Relaxed surfaces of Y4SrSi3O13 (P21/m)

Miller indices refer to the conventional cell with roughly a = 9.5 Å, b = 6.8 Å, c = 9.4 Å, beta = 120.0°. A slab's termination, or an adsorbate's site, needn't be the most stable one. Unless it was free, the lattice is the bulk crystal's, which may come from another functional.

A (010) slab (52 O, 12 Si, 4 Sr and 16 Y atoms), relaxed in r2SCAN with the first 34 atoms held:
84
Lattice="9.5569 0 0 -4.727 8.326 0 0 0 28.8825" pbc="T T F"
Sr 2.046 0.033 12.759
O 5.576 1.278 12.759
Y -1.103 2.038 12.759
O 3.259 2.977 12.759
Si 1.684 3.33 12.759
O 5.739 4.027 12.759
O -1.158 4.439 12.759
O 1.515 4.955 12.759
Si -2.648 5.142 12.759
Y 3.446 6.397 12.759
O -0.447 7.174 12.759
Si 0.96 7.995 12.759
O 4.372 8.315 12.759
O 0.867 2.715 14.036
O -2.675 6.076 14.093
O 1.733 7.394 14.059
Y 4.844 2.69 14.427
Y -0.014 5.636 14.455
O 3.096 0.932 14.823
O 7.505 2.251 14.79
O 3.963 5.611 14.847
O 0.458 0.011 16.123
Si 3.87 0.331 16.123
O 5.277 1.152 16.123
Y 1.384 1.929 16.123
Si 7.477 3.184 16.123
O 3.315 3.371 16.123
O 5.988 3.887 16.123
O -0.909 4.299 16.123
Si 3.146 4.997 16.123
O 1.571 5.35 16.123
Y 5.933 6.288 16.123
O -0.746 7.048 16.123
Sr 2.784 8.294 16.123
O 3.085 1.32 8.031
O 7.112 2.375 8.036
Y 4.903 2.911 8.011
O 4.29 5.226 8.093
O 0.401 0.129 9.261
Si 3.674 0.419 9.283
O 1.76 5.651 9.299
O -1.172 7.128 9.278
O 5.17 1.096 9.412
Si 7.519 3.121 9.437
Si 3.261 5.1 9.378
Sr 2.714 8.277 9.408
Y 1.282 2.074 9.469
O -0.63 3.912 9.465
Y -3.572 6.435 9.492
O 3.305 3.477 9.649
O 6.119 3.998 9.65
O 2.933 0.99 10.628
O 4.048 5.905 10.582
O 7.478 2.081 10.708
Y 0.014 5.728 10.788
Y 4.852 2.64 11.173
O 1.718 7.415 11.445
O 0.866 2.64 11.535
O -2.706 6.124 11.46
O 3.964 5.686 17.348
O 3.112 0.911 17.437
O 7.536 2.202 17.423
Y -0.022 5.686 17.71
Y 4.816 2.598 18.094
O -2.648 6.245 18.174
O 0.782 2.421 18.3
O 1.897 7.336 18.255
O -1.289 4.328 19.232
O 1.525 4.849 19.234
Y 8.401 1.891 19.391
O 5.46 4.414 19.417
Si -2.689 5.205 19.445
Y 3.547 6.252 19.414
Sr 2.115 0.049 19.474
Si 1.569 3.226 19.504
O -0.341 7.23 19.471
O 6.002 1.198 19.605
O 3.07 2.675 19.584
Si 1.156 7.907 19.6
O 4.429 8.197 19.622
O 0.54 3.1 20.79
O -2.283 5.951 20.847
Y -0.073 5.415 20.871
O 1.745 7.006 20.852

A (010) slab (52 O, 12 Si, 4 Sr and 16 Y atoms), relaxed in r2SCAN with the first 34 atoms held:
84
Lattice="9.5569 0 0 -4.727 8.326 0 0 0 28.5199" pbc="T T F"
Sr 2.046 0.033 12.759
O 5.576 1.278 12.759
Y -1.103 2.038 12.759
O 3.259 2.977 12.759
Si 1.684 3.33 12.759
O 5.739 4.027 12.759
O -1.158 4.439 12.759
O 1.515 4.955 12.759
Si -2.648 5.142 12.759
Y 3.446 6.397 12.759
O -0.447 7.174 12.759
Si 0.96 7.995 12.759
O 4.372 8.315 12.759
O 0.867 2.715 14.036
O -2.675 6.076 14.093
O 1.733 7.394 14.059
Y 4.844 2.69 14.427
Y -0.014 5.636 14.455
O 3.096 0.932 14.823
O 7.505 2.251 14.79
O 3.963 5.611 14.847
O 0.458 0.011 16.123
Si 3.87 0.331 16.123
O 5.277 1.152 16.123
Y 1.384 1.929 16.123
Si 7.477 3.184 16.123
O 3.315 3.371 16.123
O 5.988 3.887 16.123
O -0.909 4.299 16.123
Si 3.146 4.997 16.123
O 1.571 5.35 16.123
Y 5.933 6.288 16.123
O -0.746 7.048 16.123
Sr 2.784 8.294 16.123
Y 0.195 5.13 7.733
O 7.099 2.635 7.84
Y 4.875 2.839 7.937
O 3.272 1.158 8.016
O 4.387 5.121 8.013
O 1.837 5.695 8.949
Si 3.31 5.036 9.246
O -0.74 7.038 9.19
O -4.185 8.238 9.213
Si 3.939 0.329 9.265
Si 7.444 3.195 9.325
O -1.113 4.505 9.283
O 5.365 1.127 9.418
Y 1.425 1.845 9.442
Y -3.502 6.244 9.449
Sr 2.889 8.235 9.504
O 3.248 3.44 9.585
O 5.983 3.832 9.753
O 7.937 2.132 10.428
O 3.992 5.89 10.463
O 3.111 0.835 10.592
Y -0.075 5.732 11.116
Y 4.749 2.622 11.208
O 0.927 2.703 11.441
O -2.61 6.088 11.408
O 1.674 7.379 11.416
O 3.96 5.787 17.289
O 3.033 0.88 17.391
O 7.611 2.171 17.366
Y 4.778 2.537 18.023
O 0.718 2.968 18.023
Y -0.007 5.612 18.046
O -2.454 6.137 18.001
O 1.775 7.264 18.141
O 5.33 4.316 19.077
Si -2.947 5.288 19.33
O 6.028 1.327 19.421
O 3.099 2.579 19.403
Si 1.61 3.185 19.423
Y -1.263 2.232 19.457
O 1.706 4.815 19.528
Y 3.669 6 19.485
Si 1.226 8.04 19.456
O -1.597 4.407 19.63
O -0.213 7.377 19.706
Sr 2.335 0.124 19.766
O 3.633 8.232 19.99
O 5.91 6.402 20.283
O 0.709 2.271 20.428
O 2.422 7.626 20.629

A (110) slab (52 O, 12 Si, 4 Sr and 16 Y atoms), relaxed in r2SCAN with the first 38 atoms held:
84
Lattice="9.6255 0 0 -4.7955 10.6579 0 0 0 26.8468" pbc="T T F"
O -0.216 4.438 11.376
Si 2.602 9.941 11.518
O -1.537 9.978 11.548
Y -0.038 2.077 11.642
O 7.19 2.815 11.732
O 3.913 1.817 11.861
O 5.069 5.047 11.872
O 2.47 8.368 11.914
Si 1.105 5.185 11.984
Y 7.193 5.173 11.975
O 1.186 10.565 12.026
O 3.938 10.642 12.088
Si 3.119 0.593 12.584
Y 0.072 8.606 12.618
O 2.047 4.07 12.722
O 1.568 0.945 12.87
O 5.747 8.445 12.918
O 0.62 6.378 12.955
Sr 3.775 6.71 13.226
Sr 5.885 1.868 13.621
O 3.913 0.133 13.929
O -0.586 2.2 13.892
O -1.533 7.633 13.977
O -2.012 4.508 14.125
Y 4.792 10.63 14.228
Si -3.085 7.985 14.263
O 0.926 8.594 14.759
O 3.679 8.67 14.821
O 7.19 0.21 14.933
Si -1.07 3.393 14.863
Y 2.467 3.405 14.872
O 4.591 3.53 14.974
O 5.747 6.761 14.986
O 2.47 5.763 15.115
Y 0.072 6.501 15.205
O -3.224 9.258 15.299
Si 2.263 9.295 15.329
O 0.251 4.14 15.47
O 0.769 2.155 7.853
Sr 8.871 0.09 8.381
O 3.256 1.25 8.83
O -0.138 6.34 8.861
O -1.999 8.522 8.939
Si 1.738 1.661 9.057
Y -0.181 4.14 9.06
O 4.354 8.348 9.503
O 8.319 2.154 9.573
Si -0.954 7.529 9.647
O 5.509 2.394 9.715
O 7.285 4.446 9.689
Y 2.357 7.662 9.801
O 0.978 0.452 9.923
O 2.327 10.089 9.878
Y 4.766 0.259 10.04
Si 6.966 2.905 10.121
O 1.605 2.971 10.095
O 0.293 8.484 10.214
Y -3.432 8.891 10.604
O 2.157 5.686 10.796
Y 3.692 3.733 10.907
O -1.766 7.095 11.028
O 1.8 1.483 15.819
Y 5.968 4.844 15.939
O 7.503 2.892 16.051
Y -1.329 10.345 16.243
O 9.368 0.094 16.633
Si 2.694 5.673 16.726
O -1.57 5.607 16.752
Y 4.894 8.319 16.807
O -0.943 8.126 16.924
Y 7.303 0.916 17.046
O 2.538 9.147 16.969
O 4.151 6.184 17.132
Si 0.989 1.049 17.2
O 2.375 4.132 17.157
O 5.306 0.229 17.344
O 1.341 6.424 17.274
Y 0.215 4.438 17.787
Si -1.704 6.917 17.79
O 2.034 0.056 17.908
O 0.173 2.237 17.986
O -3.221 7.328 18.017
Sr 0.789 8.488 18.466
O -0.734 6.423 18.994

A (011) slab (52 O, 12 Si, 4 Sr and 16 Y atoms), relaxed in r2SCAN with the first 38 atoms held:
84
Lattice="9.5569 0 0 -4.727 10.704 0 0 0 27.0544" pbc="T T F"
O -0.447 2.41 11.495
Si 2.751 7.896 11.604
O -1.412 8.041 11.721
Y -0.014 0.147 11.848
O 6.882 0.717 11.842
Si 0.96 3.048 12.011
O 1.261 8.443 12.046
O 2.778 6.332 12.054
O -0.764 10.586 12.136
O 4.372 3.297 12.212
Sr 6.876 3.331 12.239
O 3.921 8.763 12.304
O 1.733 1.763 12.644
Y 0.117 6.446 12.613
Si -1.581 9.306 12.743
O 5.696 6.22 12.933
O 0.849 4.3 13.022
O -3.156 9.58 12.965
Y 3.727 4.891 13.5
Y 1.206 10.31 13.555
O 8.811 0.198 14.032
O -1.468 5.621 14.09
O -0.764 8.982 14.122
Si 6.514 5.895 14.312
O 7.926 2.734 14.41
Y 4.815 8.755 14.442
Sr 2.784 1.166 14.815
O 5.288 1.2 14.842
O 1.012 6.438 14.75
O 5.696 4.615 14.918
Si 8.699 1.449 15.044
O 3.672 6.758 15.009
O 2.155 8.869 15
O 2.778 3.78 15.213
Y 0.117 4.35 15.207
O 6.344 7.16 15.333
Si 2.182 7.305 15.451
O 0.55 2.088 15.559
O -3.844 10.109 7.829
O -0.352 4.471 8.73
Y 4.251 8.755 8.768
O -1.541 7.03 9.116
Si -2.99 10.29 9.177
Y -0.368 2.391 9.301
O 4.778 6.732 9.299
O -1.418 10.157 9.262
O 1.055 10.571 9.528
O 7.03 2.283 9.718
Sr 2.689 5.486 9.708
Si -0.803 5.694 9.679
O 8.419 0.136 9.802
O 1.419 1.027 9.919
O 2.559 8.058 9.979
Y 0.048 8.707 9.996
Si 6.92 0.726 10.197
O -3.72 9.186 10.221
O 0.539 6.344 10.376
O 1.83 3.45 10.685
Y 6.336 6.995 10.747
Y 3.397 1.701 11.035
O -1.717 5.254 10.986
Y 6.263 2.797 16.02
O -2.907 9.947 16.068
Y -1.403 8.207 16.307
O 7.83 1.047 16.369
O 4.393 8.857 16.678
O -0.904 6.015 16.833
Si 2.74 3.772 16.857
O -1.316 3.47 17.136
Y 4.885 6.494 17.058
O 2.374 7.143 17.076
O 2.629 2.215 17.336
O 1.24 4.361 17.252
Sr 2.244 9.715 17.347
Si -3.822 9.507 17.375
O 3.878 4.63 17.526
Y 0.471 2.106 17.754
O 6.351 5.045 17.792
O 0.155 8.47 17.756
Si -1.634 4.911 17.878
O -3.083 8.171 17.938
O 0.455 0.026 18.324
Y 0.682 6.447 18.286
O -0.78 5.092 19.225
